Relaxed point defects in SrBaGeSi3 (Pnma)

Each is one defect in a periodic cell, named by the atoms that it adds and removes. Nearby atoms may have rearranged, and its site needn't be the most stable one. Unless it was free, the lattice is the bulk crystal's, which may come from another functional.

One Ge vacancy (Ba8Ge7Si24Sr8, charge +2), relaxed in r2SCAN:
47
Lattice="8.8011 -6.6573 0 8.8011 6.6573 0 0 0 11.3749" pbc="T T T"
Si 7.062 -1.662 0.463
Si 7.082 4.995 0.459
Ge 12.589 1.638 0.99
Ba 7.157 -4.992 1.085
Ba 7.448 1.674 1.093
Si 10.791 -3.828 1.499
Si 2.053 0.525 1.485
Si 10.533 0.456 1.647
Si 10.545 2.859 1.649
Sr 4.327 -1.783 2.36
Sr 13.139 -1.558 2.365
Sr 8.712 -1.628 3.416
Sr 8.717 4.962 3.42
Si 6.178 -3.786 4.046
Si 6.111 0.448 4.005
Si 14.998 0.46 4.05
Si 6.109 2.868 4.012
Ge 8.295 -4.965 4.562
Ba 11.778 1.651 4.609
Ba 2.995 1.655 4.654
Ge 8.177 1.657 4.668
Si 2.646 -1.672 5.281
Si 11.457 -1.673 5.279
Si 6.105 1.655 6.066
Si 15.062 1.668 6.077
Ge 9.378 -1.639 6.673
Ge 9.367 4.931 6.682
Ba 5.801 -1.652 6.779
Ba 14.602 -1.673 6.785
Si 11.433 -2.859 7.344
Si 2.618 -0.479 7.342
Si 11.456 -0.451 7.328
Si 11.457 3.769 7.33
Sr 8.869 -4.99 7.935
Sr 8.847 1.652 7.964
Sr 4.459 1.668 9.026
Sr 13.272 1.671 9.081
Si 15.84 -0.487 9.748
Si 7.018 -2.839 9.754
Si 6.994 -0.441 9.786
Si 7.002 3.772 9.783
Ba 10.182 -1.614 10.251
Ba 10.181 4.935 10.258
Ge 4.945 -1.685 10.482
Ge 13.762 -1.622 10.489
Si 10.403 -4.99 10.925
Si 10.538 1.661 10.96

One Ge vacancy (Ba8Ge7Si24Sr8, charge -2), loosely relaxed in r2SCAN:
47
Lattice="8.8011 -6.6573 0 8.8011 6.6573 0 0 0 11.3749" pbc="T T T"
Si 6.997 -1.663 0.443
Si 6.99 4.979 0.441
Ge 12.651 1.642 0.977
Ba 7.593 -4.973 1.081
Ba 7.491 1.671 1.085
Si 10.722 -3.824 1.599
Si 1.884 0.442 1.587
Si 10.582 0.446 1.639
Si 10.589 2.85 1.634
Sr 4.313 -1.703 2.302
Sr 13.11 -1.66 2.319
Sr 8.758 -1.743 3.315
Sr 8.764 5.085 3.31
Si 6.175 0.469 4.019
Si 6.16 2.889 4.026
Si 6.155 -3.776 4.062
Si 14.978 0.485 4.064
Ba 2.985 1.658 4.53
Ba 11.836 1.653 4.626
Ge 8.247 -4.954 4.699
Ge 8.229 1.694 4.694
Si 2.622 -1.687 5.245
Si 11.409 -1.652 5.258
Si 6.15 1.674 6.09
Si 14.981 1.676 6.145
Ge 9.334 -1.711 6.635
Ge 9.345 4.968 6.635
Ba 5.75 -1.651 6.788
Ba 14.565 -1.645 6.778
Si 11.418 -2.869 7.32
Si 2.595 -0.456 7.296
Si 11.37 -0.469 7.338
Si 11.409 3.797 7.346
Sr 8.869 1.665 7.999
Sr 8.898 -5.008 8.066
Sr 4.41 1.652 9.113
Sr 13.279 1.674 9.064
Si 6.993 3.783 9.74
Si 6.986 -2.851 9.762
Si 15.777 -0.46 9.757
Si 7.017 -0.445 9.755
Ba 10.181 -1.769 10.343
Ba 10.153 5.062 10.345
Ge 13.707 -1.715 10.41
Ge 4.919 -1.601 10.408
Si 10.563 -5.015 10.917
Si 10.585 1.645 10.939

One Ge vacancy (Ba8Ge7Si24Sr8, charge -1, atomic moments summing to 0.3 μB), relaxed in r2SCAN:
47
Lattice="8.8011 -6.6573 0 8.8011 6.6573 0 0 0 11.3749" pbc="T T T"
Si 7.01 -1.649 0.446
Si 6.998 4.98 0.443
Ge 12.647 1.657 0.985
Ba 7.531 -4.985 1.079
Ba 7.488 1.673 1.086
Si 10.726 -3.825 1.576
Si 1.936 0.479 1.571
Si 10.578 0.456 1.635
Si 10.582 2.859 1.637
Sr 4.307 -1.709 2.313
Sr 13.104 -1.634 2.326
Sr 8.753 -1.723 3.338
Sr 8.754 5.063 3.339
Si 6.167 0.464 4.014
Si 6.151 2.882 4.018
Si 6.169 -3.785 4.059
Si 14.98 0.475 4.057
Ba 2.987 1.645 4.562
Ba 11.824 1.648 4.62
Ge 8.252 -4.97 4.693
Ge 8.222 1.687 4.687
Si 2.619 -1.689 5.26
Si 11.414 -1.654 5.257
Si 6.143 1.671 6.08
Si 14.984 1.674 6.127
Ge 9.343 -1.688 6.647
Ge 9.347 4.964 6.654
Ba 5.764 -1.658 6.789
Ba 14.564 -1.649 6.785
Si 11.421 -2.869 7.311
Si 2.604 -0.465 7.308
Si 11.393 -0.466 7.334
Si 11.417 3.788 7.341
Sr 8.885 -5.001 8.045
Sr 8.868 1.656 7.989
Sr 4.402 1.658 9.108
Sr 13.277 1.669 9.08
Si 7.002 3.776 9.748
Si 6.986 -2.85 9.767
Si 15.781 -0.472 9.764
Si 7.016 -0.443 9.757
Ba 10.177 -1.743 10.312
Ba 10.17 5.041 10.307
Ge 13.71 -1.727 10.421
Ge 4.922 -1.599 10.422
Si 10.535 -5.006 10.901
Si 10.583 1.655 10.944

One Si vacancy (Ba8Ge8Si23Sr8, charge +2), relaxed in r2SCAN:
47
Lattice="8.8011 -6.6573 0 8.8011 6.6573 0 0 0 11.3749" pbc="T T T"
Si 7.078 -1.662 0.424
Si 7.083 5.016 0.412
Ge 12.631 1.643 0.975
Ba 7.344 -4.978 1.097
Ba 7.46 1.684 1.061
Ge 3.974 1.617 1.223
Si 10.682 -3.867 1.571
Si 1.844 0.515 1.622
Si 10.564 0.464 1.649
Si 10.578 2.861 1.647
Sr 4.326 -1.706 2.289
Sr 13.133 -1.622 2.274
Sr 8.698 -1.654 3.386
Sr 8.71 4.997 3.385
Si 6.135 -3.781 4.013
Si 6.097 0.456 4.012
Si 14.952 0.466 4.014
Si 6.094 2.901 4.02
Ge 8.219 -4.967 4.62
Ge 8.171 1.683 4.59
Ba 11.786 1.655 4.618
Ba 2.979 1.658 4.793
Si 11.458 -1.713 5.291
Si 2.642 -1.631 5.292
Si 6.11 1.673 6.059
Si 14.953 1.676 6.057
Ge 9.355 -1.684 6.668
Ge 9.352 4.992 6.672
Ba 5.776 -1.66 6.773
Ba 14.582 -1.638 6.771
Si 11.411 -0.455 7.318
Si 11.415 3.774 7.324
Si 11.411 -2.863 7.394
Si 2.613 -0.482 7.401
Sr 8.797 -4.994 7.839
Sr 8.851 1.653 7.94
Sr 4.573 1.684 9.103
Sr 13.288 1.673 9.079
Si 7.091 -2.865 9.718
Si 7.042 -0.466 9.739
Si 15.911 -0.443 9.711
Si 7.056 3.816 9.724
Ba 10.208 -1.614 10.308
Ba 10.224 4.935 10.31
Ge 5.005 -1.715 10.429
Ge 13.812 -1.579 10.393
Si 10.556 1.662 10.953

One Si vacancy (Ba8Ge8Si23Sr8, charge -2), loosely relaxed in r2SCAN:
47
Lattice="8.8011 -6.6573 0 8.8011 6.6573 0 0 0 11.3749" pbc="T T T"
Si 7.044 -1.631 0.428
Si 7.033 5.005 0.427
Ge 12.698 1.671 0.968
Ba 7.633 -4.944 1.07
Ba 7.542 1.701 1.076
Si 10.759 -3.771 1.58
Ge 1.93 0.414 1.612
Si 10.63 0.473 1.628
Si 10.636 2.881 1.623
Sr 4.369 -1.683 2.29
Sr 13.157 -1.631 2.309
Sr 8.808 -1.713 3.303
Sr 8.797 5.095 3.306
Si 6.221 0.497 4.007
Si 6.21 2.917 4.015
Si 6.206 -3.748 4.052
Si 15.027 0.514 4.054
Ba 3.036 1.692 4.518
Ba 11.884 1.684 4.616
Ge 8.299 -4.928 4.688
Ge 8.279 1.715 4.681
Si 2.67 -1.657 5.229
Si 11.459 -1.62 5.244
Si 6.2 1.701 6.079
Si 15.03 1.705 6.135
Ge 9.384 -1.684 6.621
Ge 9.392 4.989 6.617
Ba 5.797 -1.622 6.777
Ba 14.611 -1.615 6.769
Si 11.468 -2.838 7.307
Si 2.635 -0.425 7.279
Si 11.419 -0.439 7.325
Si 11.458 3.828 7.333
Sr 8.919 1.694 7.985
Sr 8.944 -4.975 8.054
Sr 4.453 1.683 9.099
Sr 13.326 1.703 9.051
Si 7.031 -2.819 9.748
Si 7.067 -0.413 9.741
Si 15.822 -0.432 9.744
Si 7.037 3.81 9.726
Ba 10.228 -1.736 10.322
Ba 10.198 5.087 10.318
Ge 13.751 -1.686 10.395
Ge 4.966 -1.56 10.393
Si 10.606 -4.967 10.903
Si 10.634 1.675 10.929

One Si vacancy (Ba8Ge8Si23Sr8, charge +1, atomic moments summing to 0.3 μB), loosely relaxed in r2SCAN:
47
Lattice="8.8011 -6.6573 0 8.8011 6.6573 0 0 0 11.3749" pbc="T T T"
Si 7.061 -1.667 0.421
Si 7.066 5.013 0.417
Ge 12.644 1.643 0.988
Ba 7.422 -4.977 1.099
Ge 3.904 1.604 1.106
Ba 7.451 1.68 1.075
Si 10.68 -3.82 1.561
Si 1.864 0.467 1.598
Si 10.574 0.463 1.655
Si 10.589 2.86 1.657
Sr 4.305 -1.671 2.295
Sr 13.103 -1.67 2.283
Sr 8.752 -1.69 3.37
Sr 8.748 5.025 3.372
Si 6.137 -3.782 4.006
Si 6.122 0.458 4.019
Si 14.952 0.464 4.006
Si 6.12 2.895 4.028
Ge 8.22 -4.971 4.617
Ge 8.188 1.679 4.63
Ba 11.781 1.658 4.627
Ba 2.966 1.661 4.688
Si 11.447 -1.676 5.303
Si 2.637 -1.648 5.306
Si 6.114 1.671 6.071
Si 14.957 1.674 6.054
Ge 9.35 -1.66 6.661
Ge 9.351 4.969 6.664
Ba 5.766 -1.655 6.771
Ba 14.57 -1.642 6.772
Si 11.402 -2.858 7.387
Si 2.597 -0.47 7.396
Si 11.405 -0.455 7.358
Si 11.418 3.785 7.361
Sr 8.803 -4.99 7.832
Sr 8.856 1.656 7.964
Sr 4.543 1.682 9.116
Sr 13.283 1.676 9.086
Si 7.09 -2.866 9.718
Si 7.038 -0.467 9.736
Si 15.907 -0.443 9.717
Si 7.045 3.817 9.726
Ba 10.211 -1.639 10.328
Ba 10.222 4.96 10.332
Ge 4.997 -1.711 10.413
Ge 13.806 -1.576 10.405
Si 10.565 1.664 10.963

One Si vacancy (Ba8Ge8Si23Sr8, charge -1, atomic moments summing to 0.3 μB), relaxed in r2SCAN:
47
Lattice="8.8011 -6.6573 0 8.8011 6.6573 0 0 0 11.3749" pbc="T T T"
Si 7.057 -1.624 0.432
Si 7.048 5.006 0.429
Ge 12.69 1.687 0.974
Ba 7.575 -4.972 1.076
Ba 7.533 1.701 1.074
Si 10.776 -3.776 1.544
Ge 1.961 0.431 1.608
Si 10.623 0.483 1.621
Si 10.626 2.889 1.625
Sr 4.363 -1.68 2.297
Sr 13.156 -1.598 2.308
Sr 8.801 -1.686 3.323
Sr 8.788 5.086 3.324
Si 6.213 0.492 4.001
Si 15.024 0.504 4.049
Si 6.199 2.911 4.006
Si 6.219 -3.754 4.05
Ba 3.04 1.666 4.547
Ba 11.87 1.678 4.598
Ge 8.299 -4.946 4.68
Ge 8.269 1.711 4.673
Si 2.67 -1.663 5.247
Si 11.461 -1.622 5.24
Si 6.191 1.699 6.067
Si 15.033 1.704 6.116
Ge 9.39 -1.661 6.63
Ge 9.396 4.99 6.638
Ba 5.812 -1.626 6.776
Ba 14.612 -1.623 6.777
Si 11.469 -2.836 7.296
Si 2.651 -0.437 7.296
Si 11.441 -0.436 7.317
Si 11.466 3.817 7.33
Sr 8.93 -4.968 8.027
Sr 8.912 1.688 7.976
Sr 4.451 1.694 9.094
Sr 13.325 1.694 9.071
Si 7.065 -0.411 9.745
Si 15.838 -0.444 9.748
Si 7.044 3.805 9.736
Si 7.027 -2.819 9.754
Ba 10.225 -1.703 10.298
Ba 10.212 5.058 10.307
Ge 13.759 -1.684 10.41
Ge 4.969 -1.559 10.408
Si 10.598 -4.954 10.898
Si 10.626 1.686 10.933

One interstitial Ba atom (Ba9Ge8Si24Sr8, charge +2), loosely relaxed in r2SCAN:
49
Lattice="8.8011 -6.6573 0 8.8011 6.6573 0 0 0 11.3749" pbc="T T T"
Si 7.16 -1.818 0.381
Si 7.159 5.139 0.395
Ba 7.148 1.64 0.51
Ba 13.786 1.679 0.603
Ge 4.076 1.668 0.952
Ba 8.125 -4.99 1.198
Si 10.9 -3.773 1.643
Si 2.098 0.45 1.637
Ge 11.17 0.35 1.744
Si 11.163 2.911 1.734
Sr 13.389 -1.876 2.422
Sr 4.569 -1.473 2.416
Si 9.321 1.71 2.521
Sr 8.894 -1.556 3.314
Sr 8.908 4.907 3.307
Si 6.349 -3.781 3.861
Si 15.153 0.459 3.863
Si 6.432 0.497 4.088
Si 6.465 2.85 4.092
Ge 8.407 -4.986 4.604
Ba 3.165 1.665 4.649
Ba 12.011 1.662 4.709
Ge 8.449 1.639 4.959
Si 11.555 -1.699 5.255
Si 2.756 -1.63 5.253
Si 15.124 1.67 5.914
Si 6.284 1.679 6.167
Ge 9.469 -1.767 6.612
Ge 9.471 5.064 6.6
Ba 5.906 -1.681 6.678
Ba 14.72 -1.625 6.686
Si 11.571 -2.886 7.333
Si 11.479 -0.502 7.308
Si 2.755 -0.439 7.331
Si 11.503 3.838 7.311
Sr 9.015 -4.996 7.905
Sr 9.014 1.676 8.112
Sr 13.339 1.666 8.625
Sr 4.592 1.665 8.992
Si 7.097 -0.693 9.636
Si 7.072 -3.066 9.712
Si 15.891 -0.27 9.722
Si 7.085 4.011 9.659
Ba 10.317 -1.65 10.272
Ba 10.315 4.971 10.276
Ge 5.033 -1.782 10.427
Ge 13.835 -1.52 10.435
Si 10.86 -4.989 10.941
Si 10.545 1.691 11.149

One interstitial Sr atom (Ba8Ge8Si24Sr9, charge +2), loosely relaxed in r2SCAN:
49
Lattice="8.8011 -6.6573 0 8.8011 6.6573 0 0 0 11.3749" pbc="T T T"
Si 6.925 -1.74 0.337
Si 6.938 4.864 0.314
Ba 7.307 -5.1 0.947
Ba 7.369 1.543 0.925
Ge 12.649 1.485 0.859
Ge 3.764 1.548 1.047
Si 10.553 0.379 1.533
Si 10.645 2.757 1.497
Si 10.477 -3.944 1.746
Si 1.7 0.293 1.679
Sr 4.283 -1.754 2.252
Sr 13.106 -1.712 2.259
Sr 8.648 4.436 3.051
Sr 8.676 -1.609 3.155
Si 6.228 -3.792 4.022
Si 6.195 0.352 3.986
Si 14.977 0.452 3.99
Si 6.234 2.738 3.976
Sr 9.079 -6.107 4.513
Ba 11.823 1.584 4.501
Ba 3.34 1.743 4.595
Ge 8.271 1.513 4.683
Si 2.46 -1.722 5.115
Si 11.226 -1.738 5.285
Ge 8.319 -3.606 5.472
Si 6.222 1.567 6.06
Si 14.966 1.668 6.074
Ge 9.186 4.835 6.566
Ba 5.6 -1.704 6.721
Ba 14.554 -1.717 6.667
Ge 9.193 -1.724 6.987
Si 2.405 -0.454 7.149
Si 11.29 3.792 7.205
Si 11.353 -2.897 7.35
Si 11.337 -0.484 7.265
Sr 8.829 1.577 7.969
Sr 8.839 -5.079 8.223
Sr 13.229 1.647 8.969
Sr 4.39 1.584 9.067
Si 6.953 -0.542 9.646
Si 6.925 3.676 9.62
Si 6.911 -2.934 9.661
Si 15.731 -0.583 9.651
Ba 10.112 4.894 10.215
Ba 10.133 -1.786 10.324
Ge 13.661 -1.777 10.295
Ge 4.861 -1.699 10.327
Si 10.583 1.554 10.836
Si 10.503 -5.107 11.039

One interstitial Sr atom (Ba8Ge8Si24Sr9, charge +3, atomic moments summing to 0.4 μB), loosely relaxed in r2SCAN:
49
Lattice="8.8011 -6.6573 0 8.8011 6.6573 0 0 0 11.3749" pbc="T T T"
Si 6.937 -1.734 0.319
Si 6.945 4.876 0.312
Ba 7.314 -5.085 0.911
Ge 12.675 1.448 0.882
Ba 7.367 1.543 0.926
Ge 3.758 1.543 1.052
Si 10.556 0.381 1.541
Si 10.686 2.761 1.486
Si 1.691 0.287 1.686
Si 10.472 -3.946 1.752
Sr 13.091 -1.752 2.239
Sr 4.299 -1.748 2.23
Sr 8.683 4.413 3.027
Sr 8.674 -1.588 3.128
Si 6.29 -3.782 4.007
Si 6.196 0.36 3.99
Si 14.951 0.501 4.022
Si 6.236 2.75 3.978
Sr 9.089 -6.109 4.532
Ba 11.726 1.6 4.507
Ba 3.357 1.731 4.574
Ge 8.262 1.524 4.692
Si 2.483 -1.717 5.104
Si 11.19 -1.759 5.265
Ge 8.334 -3.572 5.492
Si 6.217 1.579 6.063
Si 15.006 1.666 6.092
Ge 9.187 4.777 6.526
Ba 5.582 -1.657 6.749
Ba 14.54 -1.741 6.7
Ge 9.146 -1.715 7.018
Si 2.381 -0.452 7.133
Si 11.305 3.798 7.2
Si 11.305 -2.924 7.334
Si 11.294 -0.506 7.252
Sr 8.824 1.593 7.981
Sr 8.835 -5.086 8.259
Sr 13.229 1.645 8.982
Sr 4.385 1.584 9.069
Si 6.922 -2.925 9.648
Si 15.725 -0.585 9.647
Si 6.967 -0.529 9.636
Si 6.938 3.674 9.627
Ba 10.12 4.893 10.212
Ba 10.152 -1.785 10.349
Ge 13.665 -1.794 10.296
Ge 4.869 -1.685 10.306
Si 10.601 1.538 10.844
Si 10.497 -5.112 11.05

One interstitial Sr atom (Ba8Ge8Si24Sr9, charge +1, atomic moments summing to 0.4 μB), loosely relaxed in r2SCAN:
49
Lattice="8.8011 -6.6573 0 8.8011 6.6573 0 0 0 11.3749" pbc="T T T"
Si 6.95 4.832 0.335
Si 6.921 -1.74 0.36
Ba 7.369 1.53 0.941
Ge 12.641 1.453 0.865
Ba 7.303 -5.113 0.955
Ge 3.758 1.535 1.05
Si 10.528 0.37 1.528
Si 10.653 2.75 1.503
Si 10.477 -3.931 1.736
Si 1.688 0.302 1.679
Sr 4.281 -1.77 2.275
Sr 13.086 -1.721 2.264
Sr 8.644 4.434 3.07
Sr 8.686 -1.634 3.226
Si 6.227 -3.87 4.011
Si 6.162 0.348 3.993
Si 14.935 0.366 3.961
Si 6.206 2.737 3.97
Sr 9.027 -6.1 4.511
Ba 11.842 1.568 4.521
Ba 3.296 1.78 4.611
Ge 8.244 1.499 4.667
Si 2.458 -1.716 5.119
Si 11.302 -1.652 5.273
Ge 8.233 -3.625 5.525
Si 6.208 1.575 6.058
Si 14.966 1.606 6.058
Ge 9.19 4.837 6.584
Ba 5.645 -1.718 6.728
Ba 14.538 -1.721 6.676
Ge 9.253 -1.513 6.729
Si 2.414 -0.452 7.154
Si 11.306 3.794 7.206
Si 11.289 -2.849 7.317
Si 11.534 -0.457 7.333
Sr 8.858 1.546 7.944
Sr 8.824 -5.062 8.213
Sr 13.259 1.634 8.968
Sr 4.374 1.609 9.051
Si 6.945 3.663 9.627
Si 6.911 -2.924 9.676
Si 15.75 -0.598 9.675
Si 6.942 -0.534 9.666
Ba 10.111 4.892 10.219
Ba 10.106 -1.762 10.266
Ge 13.678 -1.792 10.313
Ge 4.857 -1.697 10.352
Si 10.58 1.561 10.834
Si 10.499 -5.096 11.034

One interstitial Ge atom (Ba8Ge9Si24Sr8, charge +2), loosely relaxed in r2SCAN:
49
Lattice="8.8011 -6.6573 0 8.8011 6.6573 0 0 0 11.3749" pbc="T T T"
Ge 4.051 2.893 0.326
Si 6.961 5.045 0.425
Si 6.927 -1.592 0.467
Ge 3.976 0.376 0.533
Ge 12.601 1.632 0.986
Ba 7.397 1.713 1.104
Ba 7.377 -5.001 1.154
Si 10.746 -3.87 1.65
Si 1.809 0.376 1.654
Si 10.53 0.456 1.674
Si 10.534 2.848 1.67
Sr 4.325 -1.954 2.538
Sr 13.145 -1.479 2.474
Sr 8.708 -1.663 3.43
Sr 8.677 4.961 3.43
Si 6.158 0.454 4.025
Si 6.14 2.86 4.037
Si 6.231 -3.813 4.114
Si 15.021 0.457 4.121
Ge 8.306 -5.007 4.703
Ba 3.065 1.636 4.692
Ba 11.806 1.634 4.668
Ge 8.23 1.668 4.671
Si 2.584 -1.685 5.297
Si 11.39 -1.691 5.312
Si 6.188 1.658 6.086
Si 15.063 1.659 6.162
Ge 9.333 -1.667 6.737
Ge 9.343 4.959 6.731
Ba 5.792 -1.661 6.75
Ba 14.573 -1.659 6.786
Si 11.433 3.761 7.346
Si 11.418 -2.863 7.371
Si 2.621 -0.498 7.361
Si 11.407 -0.462 7.358
Sr 8.926 -5.011 7.977
Sr 8.859 1.67 7.976
Sr 4.558 1.671 8.855
Sr 13.246 1.654 9.083
Si 15.867 -0.366 9.741
Si 6.971 3.861 9.746
Si 6.893 -2.856 9.846
Si 7.007 -0.444 9.76
Ba 10.165 -1.63 10.287
Ge 4.832 -1.518 10.272
Ge 13.724 -1.533 10.34
Ba 10.113 4.925 10.269
Si 10.677 -5.028 10.911
Si 10.528 1.65 10.981

One interstitial Ge atom (Ba8Ge9Si24Sr8, charge +4), relaxed in r2SCAN:
49
Lattice="8.8011 -6.6573 0 8.8011 6.6573 0 0 0 11.3749" pbc="T T T"
Si 6.98 -1.621 0.301
Si 6.912 5.103 0.353
Ba 7.141 1.724 0.777
Ba 7.379 -4.921 1.003
Ge 3.82 1.652 0.956
Ge 12.476 1.756 1.19
Si 10.614 -3.725 1.583
Si 1.72 0.535 1.592
Si 10.389 0.521 1.699
Si 10.447 3.036 1.7
Sr 4.325 -1.59 2.235
Sr 13.119 -1.618 2.254
Sr 8.639 -1.785 3.039
Sr 8.726 5.228 3.33
Ge 8.86 1.683 3.621
Si 6.187 -3.745 3.991
Si 6.463 0.411 3.982
Si 14.982 0.526 4.001
Si 6.681 2.782 4.058
Ba 2.969 1.704 4.519
Ge 8.252 -4.91 4.691
Ba 11.992 1.821 4.679
Si 11.409 -1.59 5.117
Si 2.619 -1.583 5.229
Ge 8.668 0.279 5.683
Ge 9.192 -2.274 6.12
Si 6.512 1.588 6.074
Si 14.977 1.728 6.074
Ge 9.343 5.102 6.586
Ba 5.697 -1.657 6.735
Ba 14.645 -1.561 6.708
Si 10.926 -0.322 7.09
Si 11.29 -2.639 7.293
Si 2.601 -0.348 7.281
Si 11.4 3.923 7.323
Sr 8.823 -5.018 8.008
Sr 8.87 2.02 8.243
Sr 4.42 1.724 9.014
Sr 13.184 1.789 9.125
Si 6.966 -2.836 9.634
Si 6.979 -0.439 9.601
Si 15.714 -0.324 9.689
Si 6.853 3.948 9.664
Ge 4.903 -1.601 10.311
Ba 10.078 -1.588 10.285
Ge 13.62 -1.481 10.338
Ba 10.102 5.141 10.251
Si 10.585 -4.919 10.911
Si 10.39 1.78 11.088

One interstitial Ge atom (Ba8Ge9Si24Sr8, charge -2), loosely relaxed in r2SCAN:
49
Lattice="8.8011 -6.6573 0 8.8011 6.6573 0 0 0 11.3749" pbc="T T T"
Si 7.026 -1.773 0.376
Si 7.022 5.024 0.37
Ge 3.894 1.615 0.928
Ge 12.63 1.589 0.92
Ba 7.419 -5.034 1.006
Ba 7.441 1.618 0.973
Si 10.626 -3.831 1.546
Si 1.802 0.436 1.541
Si 10.562 0.399 1.594
Si 10.572 2.812 1.592
Sr 4.308 -1.694 2.257
Sr 13.128 -1.736 2.278
Sr 8.728 -1.857 3.221
Sr 8.702 5.078 3.185
Si 6.101 -3.806 3.945
Si 6.142 0.406 3.876
Si 6.215 2.856 3.883
Si 14.891 0.453 3.958
Ba 3.1 1.615 4.534
Ge 8.164 -5.019 4.635
Ba 11.682 1.641 4.596
Ge 8.311 0.43 5.127
Si 11.39 -1.804 5.225
Si 2.58 -1.591 5.232
Ge 8.312 2.99 5.316
Si 6.267 1.609 6.027
Si 14.899 1.654 6.016
Ge 9.362 -1.823 6.64
Ba 14.641 -1.707 6.644
Ba 5.8 -1.673 6.676
Ge 9.373 5.26 6.664
Si 11.571 -2.986 7.313
Si 11.413 -0.573 7.256
Si 2.816 -0.397 7.318
Si 11.345 3.849 7.28
Sr 8.911 -5 7.89
Sr 8.876 1.615 8.053
Sr 13.237 1.646 8.964
Sr 4.582 1.655 9.005
Si 6.994 -2.928 9.645
Si 15.832 -0.456 9.627
Si 7.029 -0.53 9.695
Si 7.012 3.801 9.687
Ba 10.171 -1.725 10.198
Ba 10.172 4.98 10.214
Ge 13.76 -1.618 10.342
Ge 4.954 -1.711 10.368
Si 10.647 -5.012 10.857
Si 10.57 1.615 10.893

One interstitial Ge atom (Ba8Ge9Si24Sr8, charge -4), loosely relaxed in r2SCAN:
49
Lattice="8.8011 -6.6573 0 8.8011 6.6573 0 0 0 11.3749" pbc="T T T"
Ge 3.943 0.525 0.278
Si 6.964 -1.73 0.429
Si 6.977 5.036 0.441
Ge 12.63 1.636 0.931
Ba 7.469 1.66 0.984
Ba 7.457 -4.977 1.106
Si 10.444 -3.695 1.738
Si 10.583 0.445 1.68
Si 1.829 0.537 1.701
Si 10.583 2.852 1.669
Sr 13.103 -1.733 2.379
Ge 4.452 1.86 2.446
Sr 4.291 -1.595 2.471
Sr 8.674 -1.634 3.335
Sr 8.725 5.036 3.341
Si 6.12 0.479 4.007
Si 6.254 2.949 3.998
Si 6.06 -3.776 4.081
Si 14.969 0.499 4.084
Ba 11.769 1.687 4.641
Ge 8.28 1.633 4.705
Ge 8.156 -4.843 4.785
Ba 2.681 1.712 4.899
Si 2.59 -1.671 5.306
Si 11.417 -1.564 5.274
Si 6.139 1.688 6.075
Si 14.896 1.661 6.174
Ge 9.325 -1.662 6.619
Ge 9.296 4.959 6.646
Ba 5.736 -1.646 6.765
Ba 14.526 -1.647 6.753
Si 11.403 -2.776 7.387
Si 2.544 -0.498 7.408
Si 11.33 -0.391 7.371
Si 11.335 3.769 7.411
Sr 8.769 1.648 8.024
Sr 8.876 -4.991 8.091
Sr 4.456 1.782 8.936
Sr 13.253 1.709 9.069
Si 7.169 -2.946 9.724
Si 6.91 -0.53 9.724
Si 15.82 -0.408 9.728
Si 7.004 3.851 9.73
Ge 4.919 -1.852 10.429
Ba 10.146 -1.671 10.377
Ge 13.725 -1.61 10.381
Ba 10.218 5.059 10.446
Si 10.634 -4.852 11.011
Si 10.534 1.664 10.963

One interstitial Ge atom (Ba8Ge9Si24Sr8, charge +1, atomic moments summing to 0.4 μB), loosely relaxed in r2SCAN:
49
Lattice="8.8011 -6.6573 0 8.8011 6.6573 0 0 0 11.3749" pbc="T T T"
Ge 3.921 2.942 0.319
Si 6.995 5.06 0.416
Si 7.001 -1.685 0.451
Ge 3.908 0.456 0.606
Ge 12.585 1.652 1.007
Ba 7.367 -4.995 1.124
Ba 7.363 1.691 1.079
Si 10.63 -3.848 1.657
Si 1.726 0.403 1.703
Si 10.518 0.45 1.671
Si 10.511 2.846 1.676
Sr 13.148 -1.476 2.439
Sr 4.325 -1.922 2.476
Sr 8.697 -1.664 3.41
Sr 8.67 4.962 3.417
Si 6.159 0.449 4.028
Si 6.139 2.859 4.038
Si 6.218 -3.808 4.114
Si 15.012 0.459 4.117
Ge 8.292 -5.008 4.706
Ba 3.062 1.637 4.67
Ba 11.817 1.634 4.651
Ge 8.227 1.668 4.671
Si 2.602 -1.695 5.278
Si 11.406 -1.682 5.285
Si 6.18 1.655 6.089
Si 15.048 1.661 6.163
Ge 9.348 -1.676 6.705
Ge 9.352 4.966 6.706
Ba 5.784 -1.669 6.79
Ba 14.573 -1.654 6.804
Si 11.436 -2.862 7.347
Si 2.627 -0.502 7.341
Si 11.415 -0.461 7.34
Si 11.431 3.758 7.335
Sr 8.94 -5.003 7.983
Sr 8.851 1.661 7.99
Sr 4.544 1.651 8.898
Sr 13.283 1.668 9.11
Si 15.96 -0.366 9.719
Si 6.966 3.87 9.745
Si 7.029 -2.889 9.757
Si 6.996 -0.481 9.772
Ba 10.184 -1.645 10.293
Ba 10.165 4.927 10.28
Ge 4.905 -1.643 10.444
Ge 13.763 -1.446 10.354
Si 10.62 -5.032 10.93
Si 10.528 1.65 10.985
